Relaxed structures: amorphous Si29Ga28In22Al21 oxide

A learned potential made each cell by melting and quenching, and DFT then relaxed it at 0 K.

A cell of the glass, with its volume free (Al8Ga10In8O61Si11), relaxed in r2SCAN+rVV10:
98
Lattice="10.6263 0 0 0 10.6263 0 0 0 10.6263" pbc="T T T"
Ga 9.234 9.219 0.02
O 3.796 0.777 0.123
O 9.066 0.642 0.181
Si 1.32 7.903 0.2
O 2.269 9.191 0.157
Al 4.952 2.083 0.334
O 2.297 4.212 0.399
O 5.226 8.399 0.508
O 1.179 1.239 0.553
O 7.406 6.447 0.583
O 10.447 8.03 0.827
Al 3.117 5.676 1.036
Al 7.79 1.547 1.068
Ga 0.719 3.401 1.085
Al 8.411 4.993 1.067
Ga 2.466 0.055 1.228
O 8.032 3.261 1.413
O 10.222 4.96 1.359
O 1.934 6.904 1.377
Ga 6.603 7.805 1.54
O 8.165 8.941 1.598
O 4.472 2.61 1.895
O 4.145 5.206 2.332
O 7.218 0.869 2.527
O 10.423 2.598 2.514
In 0.171 6.499 2.511
O 10.224 10.29 2.515
Si 3.776 3.709 2.812
O 8.126 5.377 2.889
O 2.15 3.592 3.029
Si 9.097 9.241 2.971
O 2.679 10.37 2.987
Ga 8.784 3.37 3.321
O 6.525 7.463 3.317
Ga 10.563 1.113 3.573
O 9.889 7.967 3.614
Si 7.318 6.255 4.01
Si 7.603 0.688 4.072
O 7.107 3.251 4.14
O 8.166 9.757 4.182
O 4.382 3.464 4.348
O 1.129 6.092 4.317
O 8.947 1.589 4.368
Ga 1.138 4.232 4.477
O 9.916 4.138 4.625
Si 2.366 10.364 4.572
O 1.118 0.735 4.893
Si 5.887 3.792 4.942
O 6.101 5.447 4.947
O 6.428 0.802 5.139
O 8.322 6.599 5.228
O 2.012 8.886 5.233
O 3.655 0.307 5.463
In 0.25 7.646 5.493
O 1.84 3.323 5.91
O 4.543 8.206 6.106
In 3.666 2.279 6.153
In 5.645 9.942 6.176
In 8.994 4.98 6.305
O 5.653 3.112 6.411
O 7.154 8.512 6.84
In 5.777 6.7 6.859
Al 2.967 8.453 6.883
O 2.08 6.97 7.011
O 9.866 9.181 7.005
O 10.287 6.415 7.198
O 9.851 3.478 7.404
Ga 1.013 2.93 7.554
O 2.068 9.865 7.604
O 4.611 5.096 7.656
O 7.35 5.379 7.697
Si 8.364 9.04 7.76
Al 0.395 10.199 7.898
O 5.319 0.517 7.951
Si 1.055 6.28 8.047
O 2.82 2.282 8.111
Ga 6.055 3.923 8.116
O 8.024 10.503 8.337
O 0.305 1.286 8.367
O 1.405 4.722 8.356
O 7.428 2.646 8.498
O 3.946 8.555 8.675
Al 6.801 1.017 8.804
In 3.469 0.085 8.882
Ga 9.015 3.454 9.024
O 6.041 7.09 8.993
In 3.311 4.295 9.102
O 8.54 8.084 9.145
Al 7.655 6.435 9.393
O 1.115 7.147 9.409
O 0.012 9.984 9.622
O 5.058 3.334 9.696
Si 4.726 7.637 9.785
O 8.639 5.009 9.857
Si 10.563 1.07 10.093
O 10.274 2.761 10.188
O 3.843 6.303 10.196
O 6.469 1.235 10.553

A cell of the glass, with its volume free (Al8Ga11In9O64Si11), relaxed in r2SCAN+rVV10:
103
Lattice="10.9064 0 0 0 10.9064 0 0 0 10.9064" pbc="T T T"
O 0.618 3.684 0.016
In 2.378 5.235 0.007
O 8.421 8.591 0.077
O 3.628 10.48 0.23
O 7.058 6.364 0.297
O 1.001 0.679 0.519
O 9.247 4.645 0.487
O 6.892 0.535 0.608
In 8.806 10.685 0.768
O 6.706 3.73 0.905
O 4.228 5.011 0.851
Si 7.172 7.896 0.885
O 5.824 8.84 0.904
Al 1.119 2.301 1.103
In 4.743 3.166 1.641
Al 7.832 5.037 1.575
Al 10.567 4.59 1.701
O 1.166 5.636 1.726
O 2.719 2.381 1.78
O 9.86 0.005 2.399
O 0.169 3.018 2.443
O 7.738 7.821 2.397
In 5.075 9.904 2.615
O 4.937 1.288 2.651
O 6.591 5.565 2.713
O 9.251 5.149 2.771
O 2.321 7.779 2.987
Al 3.221 1.378 3.182
Si 1.769 6.284 3.162
O 3.052 10.543 3.2
Si 6.815 6.938 3.481
O 2.969 5.274 3.646
O 5.59 8.046 3.731
O 5.049 3.585 3.77
O 6.689 10.6 3.779
Ga 9.378 0.576 4.011
O 0.503 6.282 4.125
Ga 0.645 2.863 4.241
In 6.199 1.748 4.332
O 8.308 2.091 4.349
In 1.925 9.247 4.335
O 2.476 2.461 4.422
Si 4.276 4.805 4.513
Ga 9.72 5.667 4.488
O 7.973 6.685 4.672
O 0.113 1.136 4.792
O 5.242 6.002 4.921
O 10.325 3.949 5.093
O 9.074 10.108 5.274
Al 5.006 7.691 5.455
O 3.731 8.95 5.495
Ga 7.191 10.035 5.456
O 4.413 1.488 5.565
O 0.423 8.465 5.796
Ga 8.97 2.944 5.895
O 3.691 4.181 5.969
Si 3.248 2.558 6.077
O 6.548 8.445 6.143
O 2.058 10.676 6.098
O 6.874 0.778 6.241
O 9.822 6.416 6.31
Ga 8.081 7.276 6.429
Al 0.729 1.044 6.51
Al 10.124 9.523 6.59
O 7.698 3.973 6.677
O 1.606 6.063 6.703
Si 0.377 7.047 6.736
O 1.817 2.366 6.81
Si 3.191 9.744 6.845
O 9.996 2.032 7.106
O 4.514 7.083 7.063
Ga 5.389 0.987 7.309
O 8.811 8.709 7.439
O 10.854 10.74 7.593
O 4.184 2.432 7.745
O 4.349 10.419 7.716
In 3.251 5.587 7.796
O 2.528 8.665 7.831
O 7.367 6.312 7.868
Si 7.878 4.73 8.1
O 0.186 7.768 8.244
Ga 5.735 7.235 8.374
Ga 9.654 1.012 8.573
O 9.407 4.69 8.618
O 6.354 0.834 8.892
Si 1.563 8.223 9.038
O 6.408 8.746 9.127
Ga 8.244 8.981 9.149
Si 3.508 2.533 9.243
O 2.759 4.005 9.189
O 6.845 4.142 9.224
O 4.787 6.006 9.331
O 2.503 1.245 9.45
O 9.026 10.564 9.587
O 2.141 6.854 9.677
O 9.218 2.213 9.948
Al 9.928 3.828 10.021
O 1.435 9.537 9.977
In 5.465 10.366 10.208
In 6.978 2.253 10.263
O 4.671 2.547 10.386
Si 2.179 0.002 10.529
Ga 5.74 5.096 10.596

A cell of the glass, with its volume free (Al8Ga10In8O61Si11), relaxed in r2SCAN+rVV10:
98
Lattice="10.5491 0 0 0 10.5491 0 0 0 10.5491" pbc="T T T"
O 6.662 4.567 0.262
O 8.124 9.761 0.272
O 7.7 7.004 0.389
Ga 9.481 6.74 0.542
Si 1.255 8.201 0.479
Ga 6.754 8.639 0.626
O 10.27 0.427 0.788
O 2.27 6.953 0.757
O 10.014 2.959 0.945
Si 0.131 4.42 1.096
O 1.686 4.266 1.282
O 4.945 3.248 1.419
O 10.426 8.192 1.457
O 2.478 1.314 1.684
O 5.354 8.443 1.709
Si 6.036 4.431 1.818
Al 9.576 9.798 1.793
O 9.829 5.494 2.051
O 5.255 5.765 2.232
In 3.067 3.274 2.393
O 2.877 9.217 2.491
Si 4.436 9.076 2.845
O 8.158 9.54 2.811
Al 1.998 0.116 2.902
O 7.041 4.114 3.049
O 0.33 10.092 3.101
O 5.077 10.452 3.325
O 3.079 4.951 3.642
O 7.236 7.118 3.566
Ga 5.485 6.546 3.831
In 9.089 5.78 4.025
Si 7.947 8.502 4.011
O 3.947 2.247 4.178
O 4.483 8.078 4.21
O 9.453 7.935 4.372
Al 5.276 1.095 4.507
O 6.992 1.553 4.528
O 9.189 3.756 4.614
Al 0.183 9.16 4.574
O 2.415 0.365 4.674
Ga 7.433 3.336 4.661
O 1.212 2.633 4.781
O 0.386 5.476 5.114
O 1.457 8.082 5.116
Si 3.444 4.984 5.165
Si 2.651 2.049 5.297
O 7.272 9.257 5.297
O 5.076 5.384 5.361
Al 0.041 3.598 5.705
O 10.138 10.278 5.742
In 8.309 0.604 5.825
O 7.827 5.94 5.782
Si 1.243 6.635 5.843
In 3.427 9.324 5.811
O 3.215 3.622 5.993
O 4.856 0.552 6.139
O 2.765 6.147 6.082
O 6.822 3.441 6.443
O 9.501 2.169 6.712
O 2.466 1.612 6.933
Al 5.662 4.67 6.926
Ga 6.751 8.843 7.068
O 4.94 8.593 7.174
In 0.634 0.736 7.329
Si 7.987 6.233 7.334
O 0.533 6.856 7.322
O 0.659 4.003 7.379
O 2.051 9.551 7.39
O 8.113 7.792 7.721
O 7.297 10.539 7.752
In 5.07 1.197 8.101
In 8.168 3.121 8.145
O 4.602 3.998 8.106
O 9.009 5.177 8.062
O 6.538 5.761 8.058
In 2.561 3.416 8.153
Ga 0.856 8.498 8.262
O 10.124 9.866 8.43
Al 0.28 5.383 8.495
O 3.062 7.525 8.948
Al 4.328 8.689 8.858
O 6.435 2.382 9.121
O 1.988 5.213 9.17
Ga 8.556 10.411 9.182
O 9.064 1.693 9.416
O 4.16 10.354 9.382
O 1.13 1.701 9.528
O 3.656 2.284 9.648
O 5.8 8.065 9.629
O 0.314 7.562 9.762
Ga 6.193 6.224 9.941
Ga 5.112 3.5 9.972
Si 2.952 6.262 9.967
O 10.211 5.177 10.233
O 4.396 5.556 10.201
Ga 2.702 0.746 10.39
Si 10.325 1.735 10.484
O 1.849 9.577 10.501

A cell of the glass, with its volume free (Al7Ga11In8O61Si11), relaxed in r2SCAN+rVV10:
98
Lattice="10.5388 0 0 0 10.5388 0 0 0 10.5388" pbc="T T T"
O 4.865 0.956 0.098
Si 5.372 9.92 0.148
Al 8.604 10.36 0.572
Ga 3.327 4.074 0.676
O 6.398 7.291 0.742
O 5.297 3.364 0.814
O 6.866 9.964 0.795
O 10.02 3.429 0.851
O 3.983 5.804 0.858
O 1.138 9.729 0.936
O 4.259 9.119 1.002
Si 8.726 2.532 1.06
Ga 0.251 5.035 1.122
Ga 0.092 8.034 1.153
In 6.227 5.167 1.471
O 2.091 7.604 1.635
O 9.175 9.041 1.723
O 9.117 1.09 1.78
Ga 4.388 1.768 1.763
Al 2.665 9.323 1.773
O 9.926 6.458 1.921
O 7.701 3.297 2.11
O 3.043 0.503 2.272
O 3.217 3.143 2.336
In 7.212 8.344 2.387
O 1.387 4.979 2.597
In 3.101 6.128 2.845
O 7.539 6.263 2.906
O 5.425 1.934 3.269
O 4.966 5.213 3.329
O 0.645 1.401 3.441
O 7.586 10.089 3.51
Ga 9.314 0.388 3.564
Si 2.068 0.582 3.607
Al 9.274 6.152 3.645
O 1.818 9.485 3.58
Si 8.073 3.416 3.726
O 9.458 4.284 3.696
In 0.959 3.424 3.788
Ga 4.511 3.488 4.046
Ga 6.567 0.899 4.26
O 8.256 1.9 4.319
O 5.903 7.913 4.278
O 6.826 4.053 4.489
Ga 6.486 6.026 4.576
O 2.693 7.113 4.577
O 10.339 7.395 4.64
O 2.863 1.266 4.778
O 2.796 4.136 4.823
Al 1.351 8.269 4.826
O 10.032 10.086 5.047
O 8.308 6.177 5.224
O 5.71 10.424 5.48
Si 6.22 8.885 5.589
O 5.01 2.739 5.756
O 0.453 4.226 5.833
O 5.413 5.562 6.121
Al 9.099 7.534 6.072
O 7.689 8.607 6.115
Si 2.041 4.22 6.286
Ga 3.683 1.619 6.374
In 3.633 6.803 6.392
O 2.028 8.722 6.423
Ga 6.239 3.926 6.608
Si 9.868 10.367 6.659
O 8.082 3.908 6.834
O 5.159 8.305 6.757
Al 9.645 4.692 6.997
O 0.796 0.445 7.104
O 8.678 0.775 7.108
O 2.382 2.843 7.075
O 2.34 5.463 7.242
O 9.895 8.813 7.276
O 9.687 6.4 7.438
O 3.458 0.236 7.484
Si 2.053 9.987 7.462
O 6.211 2.788 8.192
In 8.373 2.384 8.305
O 10.132 3.621 8.349
Si 5.237 8.043 8.382
O 3.736 7.446 8.572
O 6.31 6.89 8.665
Al 9.892 7.675 8.678
In 1.452 3.092 9.014
O 1.731 9.54 9
O 5.517 9.412 9.162
O 3.486 3.245 9.556
Ga 5.21 2.594 9.652
O 8.515 7.725 9.721
O 9.785 10.221 9.809
Si 7.278 6.746 9.986
O 0.529 7.338 9.957
Si 0.837 10.467 10.042
O 1.306 1.431 10.124
In 2.563 6.826 10.127
O 8.028 1.855 10.297
O 7.517 5.185 10.324
O 1.644 4.838 10.415

A cell of the glass, with its volume free (Al8Ga10In8O61Si11), relaxed in r2SCAN+rVV10:
98
Lattice="10.7228 0 0 0 10.7228 0 0 0 10.7228" pbc="T T T"
Si 9.988 2.194 0.033
O 4.331 10.118 0.093
Al 9.451 7.349 0.168
O 2.759 7.797 0.168
O 10.297 0.674 0.459
O 9.062 8.964 0.579
O 1.819 4.798 0.679
In 6.175 3.122 0.848
O 4.558 4.376 1.007
O 7.812 6.511 1.006
O 0.819 9.31 1.296
Si 10.011 10.016 1.306
O 10.212 3.16 1.375
O 10.286 6.125 1.356
Si 3.098 4.321 1.572
Ga 5.171 10.503 1.613
Ga 8.803 5.024 1.722
Ga 6.215 7.301 1.663
O 5.581 1.55 2.045
O 2.616 2.808 2.106
O 7.474 3.865 2.242
O 6.204 9.058 2.232
Ga 1.016 5.725 2.511
Ga 0.75 2.647 2.646
O 2.888 5.55 2.673
O 9.388 10.369 2.706
O 3.761 10.637 2.891
O 5.909 6.67 3.365
In 3.996 1.9 3.502
O 9.059 5.094 3.646
O 0.874 4.169 3.678
O 0.486 1.27 3.764
Al 7.959 3.686 3.951
Al 9.136 0.574 4.12
O 0.465 6.696 4.081
O 8.88 7.71 4.084
In 6.999 8.422 4.168
Ga 3.608 9.44 4.206
O 8.645 2.201 4.256
O 4.453 3.806 4.331
In 4.193 5.936 4.285
O 3.041 7.73 4.294
Si 9.619 6.383 4.473
O 7.54 10.469 4.655
O 2.012 10.066 5.005
O 5.47 1.414 5.221
O 2.396 1.946 5.179
O 5.194 9.497 5.167
Si 1.131 0.75 5.255
Ga 1.642 3.672 5.341
O 6.967 4.275 5.31
In 1.246 8.161 5.349
O 10.23 10.707 5.404
Si 6.217 0.017 5.554
Ga 5.527 3.198 5.727
O 2.639 5.083 6.019
O 9.583 5.869 6.039
O 6.986 7.636 6.137
O 4.515 6.674 6.438
O 0.36 3.331 6.55
In 7.506 5.731 6.734
O 10.535 8.519 6.929
O 1.035 0.597 7.034
Si 3.132 6.153 7.127
O 6.565 10.31 7.076
Al 10.275 10.264 7.096
Al 10.067 4.524 7.191
O 2.042 7.375 7.181
Al 5.673 7.775 7.272
O 4.825 3.421 7.353
O 7.395 1.897 7.754
O 8.482 4.267 7.852
Si 7.521 0.36 8.224
Ga 0.398 7.327 8.192
O 9.047 10.591 8.204
O 4.179 0.839 8.346
O 0.319 5.474 8.332
O 6.322 6.433 8.35
O 4.712 8.622 8.495
Si 4.528 2.442 8.595
O 3.322 5.826 8.733
In 1.897 1.07 8.852
Al 7.533 3.196 8.959
O 3.035 2.848 9.186
Al 5.03 10.25 9.262
In 1.655 4.369 9.441
O 8.561 6.837 9.44
O 1.69 9.889 9.473
O 6.714 10.613 9.529
O 0.441 2.55 9.642
O 5.769 2.595 9.609
Ga 4.069 7.335 9.754
Si 7.087 6.228 9.859
O 0.337 7.749 9.974
O 7.11 4.618 10.096
O 8.497 2.458 10.254
O 5.684 6.955 10.635
Si 1.507 8.792 10.634

A cell of the glass, with its volume free (Al8Ga11In9O62Si10), relaxed in r2SCAN+rVV10:
100
Lattice="10.9179 0 0 0 10.9179 0 0 0 10.9179" pbc="T T T"
O 0.176 8.383 0.131
O 8.693 9.145 0.297
In 1.975 9.756 0.274
O 10.456 3.35 0.357
Ga 1.329 6.981 0.418
O 2.168 2.888 0.642
O 3.035 7.638 0.585
O 5.019 1.84 0.685
O 3.951 10.322 0.797
Al 6.132 3.122 1.008
Ga 0.992 4.322 0.962
O 7.898 2.863 1.057
Ga 9.553 1.822 1.385
O 0.468 1.178 1.603
In 4.703 8.453 1.627
O 9.065 5.182 1.831
Al 4.429 0.681 1.913
O 0.638 5.965 1.872
Si 1.762 2.07 2.035
In 10.007 9.34 1.974
O 8.832 0.202 2.273
O 1.251 9.537 2.309
O 6.149 3.881 2.589
O 3.009 1.337 2.672
Si 10.122 6.095 2.759
O 1.185 3.368 2.877
Ga 8.091 3.917 2.861
O 9.647 7.593 2.945
O 5.693 0.179 2.955
O 5.45 7.045 3.06
O 9.201 2.475 3.315
O 3.705 9.047 3.365
Ga 5.845 5.365 3.653
Si 2.077 9.268 3.72
Si 8.958 0.872 3.797
O 7.662 5.258 4.123
O 10.421 5.255 4.141
O 1.508 7.825 4.218
O 10.255 0.178 4.372
Al 0.73 4.028 4.443
Si 6.184 0.001 4.485
Ga 5.033 8.232 4.481
O 7.596 0.801 4.646
O 6.4 9.337 4.809
O 2.132 10.437 4.804
O 2.274 4.861 4.935
O 4.957 4.695 5.082
O 5.104 0.55 5.537
Ga 2.262 6.774 5.451
O 4.049 7.283 5.628
In 0.821 0.77 5.66
O 0.455 2.834 5.683
Si 3.59 4.156 5.724
Al 8.186 5.56 5.757
O 3.543 2.558 5.934
O 6.892 6.807 6.165
O 8.308 3.972 6.449
O 8.884 9.518 6.5
Si 4.665 1.556 6.719
O 9.265 6.535 6.827
Ga 8.014 8.043 6.998
O 9.916 0.998 7.103
O 0.598 9.99 7.114
O 5.955 2.364 7.223
O 3.496 4.891 7.164
In 5.06 6.469 7.231
O 1.863 6.973 7.177
Si 9.917 10.337 7.428
In 10.099 3.044 7.467
Al 7.145 3.488 7.686
O 0.131 4.975 7.783
O 3.908 0.819 7.929
Ga 1.427 8.552 7.911
Si 10.16 6.239 8.186
O 6.094 4.848 8.253
O 5.106 8.234 8.343
O 10.739 7.715 8.56
O 0.894 2.709 8.736
In 2.076 4.476 8.651
O 8.409 3.231 8.898
O 7.874 8.11 8.851
O 9.698 9.976 8.998
O 2.557 8.743 9.326
O 3.934 3.474 9.425
Al 6.385 8.894 9.419
Si 5.047 4.658 9.53
O 4.138 6.006 9.472
O 9.368 6.111 9.648
O 6.71 10.601 9.638
Al 3.998 7.752 9.786
Al 9.54 8.293 9.849
In 3.807 1.394 9.869
O 1.88 0.581 10.151
Ga 8.408 10.737 10.192
Ga 0.502 1.81 10.294
O 1.434 5.41 10.403
O 9.64 1.098 10.578
In 8.696 4.378 10.606
O 6.079 4.424 10.76
O 5.523 8.114 10.753
